Relaxed surfaces of N2Mg3 (R3m)

Miller indices refer to the conventional cell with roughly a = 3.5 Å, c = 18.0 Å. A slab's termination, or an adsorbate's site, needn't be the most stable one. Unless it was free, the lattice is the bulk crystal's, which may come from another functional.

A (0001) slab (9 Mg and 6 N atoms), relaxed in r2SCAN with the first 5 atoms held:
15
Lattice="3.4489 0 0 -1.7244 2.9868 0 0 0 30.6517" pbc="T T F"
Mg 0 1.991 13.258
N 0 0 13.389
Mg 0 0 15.456
N 1.724 0.996 16.519
Mg 0 1.991 17.394
Mg 0 0 6.942
N 1.724 0.996 7.316
Mg 1.724 0.996 9.351
N 0 1.991 10.465
Mg 0 0 11.287
Mg 1.724 0.996 19.325
N 0 1.991 19.51
Mg 0 1.991 21.545
N 0 0 22.664
Mg 1.724 0.996 23.519

A (11-20) slab (18 Mg and 12 N atoms), relaxed in r2SCAN:
30
Lattice="5.9736 0 0 1.9912 6.0982 0 0 0 22.9422" pbc="T T F"
Mg 2.837 4.589 6.769
N 3.891 2.912 6.982
Mg 3.894 0.862 7.151
Mg 5.845 2.607 7.223
N 5.881 0.23 7.287
N 1.126 3.134 8.708
Mg 1.161 0.872 8.823
Mg 3.137 2.803 8.921
Mg 6.968 5.226 8.913
N 3.139 0.292 9.022
Mg 6.18 2.966 10.543
N 0.162 0.124 10.602
N 4.175 3.113 10.635
Mg 4.15 5.177 10.595
Mg 4.18 1.021 10.697
Mg 1.193 1.021 12.245
N 3.148 0.124 12.34
N 1.188 3.113 12.307
Mg 7.137 5.177 12.347
Mg 3.193 2.966 12.399
N 0.153 0.292 13.92
Mg 6.123 2.803 14.021
Mg 3.982 5.226 14.03
Mg 4.148 0.872 14.119
N 4.112 3.134 14.235
N 2.894 0.23 15.655
Mg 2.858 2.607 15.719
Mg 0.907 0.862 15.791
N 6.878 2.912 15.96
Mg 5.824 4.589 16.173

A (01-12) slab (18 Mg and 12 N atoms), relaxed in r2SCAN with the first 12 atoms held:
30
Lattice="3.4489 0 0 0 6.4151 0 0 0 30.0722" pbc="T T F"
Mg 0 0.894 11.555
Mg 0 4.825 12.839
N 0 0.401 13.489
N 1.724 3.685 13.514
Mg 0 2.365 14.13
Mg 1.724 6.382 14.394
Mg 1.724 3.898 15.678
N 1.724 5.889 16.328
N 0 2.757 16.353
Mg 1.724 1.438 16.969
Mg 0 5.455 17.234
Mg 0 2.971 18.517
Mg 0 0.351 7.195
N 0 2.284 7.777
N 1.724 5.695 7.837
Mg 0 4.277 8.055
Mg 1.724 1.858 8.703
Mg 1.724 5.752 9.952
N 1.724 1.37 10.653
N 0 4.675 10.733
Mg 1.724 3.348 11.234
N 1.724 1.847 19.209
N 0 4.947 19.229
Mg 0 0.511 19.768
Mg 1.724 4.497 20.138
Mg 1.724 2.007 21.306
N 0 0.937 21.988
N 1.724 3.991 22.191
Mg 1.724 6.073 22.574
Mg 0 3.312 22.952

A (01-15) slab (18 Mg and 12 N atoms), relaxed in r2SCAN with the first 12 atoms held:
30
Lattice="3.4489 0 0 1.7244 7.872 0 0 0 27.9015" pbc="T T F"
Mg 3.449 4.445 11.486
Mg 3.449 1.665 11.788
N 1.724 0.358 12.006
Mg 1.724 6.777 12.105
N 3.449 3.288 13.112
Mg 1.724 2.556 13.8
Mg 3.449 7.649 14.101
N 1.724 6.342 14.32
Mg 3.449 4.888 14.419
N 1.724 1.399 15.426
Mg 3.449 0.668 16.114
Mg 1.724 5.76 16.415
Mg 3.449 5.378 7.249
N 1.724 4.038 7.485
Mg 3.449 2.748 7.632
N 3.449 7.029 8.413
Mg 1.724 6.356 9.163
Mg 1.724 3.543 9.558
Mg 1.724 0.771 9.663
N 3.449 2.23 9.689
N 1.724 5.178 10.808
N 3.449 4.454 16.548
Mg 1.724 3.028 16.649
N 1.724 7.407 17.83
Mg 3.449 3.894 18.614
Mg 3.449 6.738 18.649
Mg 3.449 1.324 18.838
N 1.724 2.583 18.755
N 3.449 5.315 20.059
Mg 1.724 4.794 20.646

A (01-12) slab (72 Mg and 48 N atoms), relaxed in r2SCAN with the first 60 atoms held:
120
Lattice="6.4151 0 0 0 13.7955 0 0 0 31.3558" pbc="T T F"
N 1.328 1.724 11.933
N 1.328 5.173 11.933
N 1.328 8.622 11.933
N 1.328 12.071 11.933
N 4.612 0 11.958
N 4.612 3.449 11.958
N 4.612 6.898 11.958
N 4.612 10.347 11.958
Mg 3.292 1.724 12.574
Mg 3.292 5.173 12.574
Mg 3.292 8.622 12.574
Mg 3.292 12.071 12.574
Mg 0.894 0 12.839
Mg 0.894 3.449 12.839
Mg 0.894 6.898 12.839
Mg 0.894 10.347 12.839
Mg 4.825 0 14.122
Mg 4.825 3.449 14.122
Mg 4.825 6.898 14.122
Mg 4.825 10.347 14.122
N 0.401 0 14.772
N 3.685 1.724 14.797
N 0.401 3.449 14.772
N 3.685 5.173 14.797
N 0.401 6.898 14.772
N 3.685 8.622 14.797
N 0.401 10.347 14.772
N 3.685 12.071 14.797
Mg 2.365 0 15.414
Mg 2.365 3.449 15.414
Mg 2.365 6.898 15.414
Mg 2.365 10.347 15.414
Mg 6.382 1.724 15.678
Mg 6.382 5.173 15.678
Mg 6.382 8.622 15.678
Mg 6.382 12.071 15.678
Mg 3.898 1.724 16.961
Mg 3.898 5.173 16.961
Mg 3.898 8.622 16.961
Mg 3.898 12.071 16.961
N 2.757 0 17.636
N 5.889 1.724 17.611
N 2.757 3.449 17.636
N 5.889 5.173 17.611
N 2.757 6.898 17.636
N 5.889 8.622 17.611
N 2.757 10.347 17.636
N 5.889 12.071 17.611
Mg 1.438 1.724 18.253
Mg 1.438 5.173 18.253
Mg 1.438 8.622 18.253
Mg 1.438 12.071 18.253
Mg 5.455 0 18.517
Mg 5.455 3.449 18.517
Mg 5.455 6.898 18.517
Mg 5.455 10.347 18.517
Mg 2.971 0 19.801
Mg 2.971 3.449 19.801
Mg 2.971 6.898 19.801
Mg 2.971 10.347 19.801
Mg 3.364 12.071 8.054
Mg 0.34 3.493 8.511
Mg 0.34 6.854 8.511
Mg 0.26 10.379 8.475
Mg 0.26 13.763 8.475
N 2.322 10.488 8.93
N 2.322 13.655 8.93
N 5.375 12.071 8.981
N 2.257 3.421 9.072
N 5.634 5.173 9.127
N 2.258 6.925 9.072
N 5.75 1.699 9.201
N 5.751 8.648 9.2
Mg 4.223 3.488 9.39
Mg 4.224 6.859 9.389
Mg 4.251 0.239 9.698
Mg 4.252 10.108 9.697
Mg 1.754 1.697 9.927
Mg 1.754 8.65 9.927
Mg 1.888 5.173 9.998
Mg 1.865 12.071 10.101
Mg 5.732 5.173 11.241
Mg 5.76 1.812 11.305
Mg 5.76 8.534 11.304
Mg 5.686 12.071 11.251
N 4.968 0.008 20.488
N 1.869 1.739 20.495
N 4.914 3.449 20.46
N 1.87 5.158 20.497
N 4.968 6.89 20.489
N 1.852 8.63 20.458
N 4.953 10.347 20.503
N 1.851 12.064 20.457
Mg 0.463 3.449 21.05
Mg 0.518 10.346 21.026
Mg 0.531 0.141 21.11
Mg 0.531 6.757 21.111
Mg 4.409 1.729 21.396
Mg 4.407 5.169 21.396
Mg 4.525 8.606 21.401
Mg 4.526 12.088 21.401
Mg 2 8.602 22.524
Mg 2 12.09 22.523
Mg 2.067 1.967 22.808
Mg 2.067 4.931 22.808
N 0.665 3.448 23.154
N 0.984 6.905 23.306
N 0.983 10.346 23.263
N 0.985 13.787 23.305
N 3.991 1.629 23.38
N 3.99 5.267 23.38
N 4.003 8.647 23.464
N 4.004 12.046 23.463
Mg 5.931 1.813 23.755
Mg 5.93 5.083 23.755
Mg 6.081 8.566 23.796
Mg 6.081 12.126 23.796
Mg 3.238 6.903 24.082
Mg 3.224 10.346 24.103
Mg 3.238 13.789 24.081
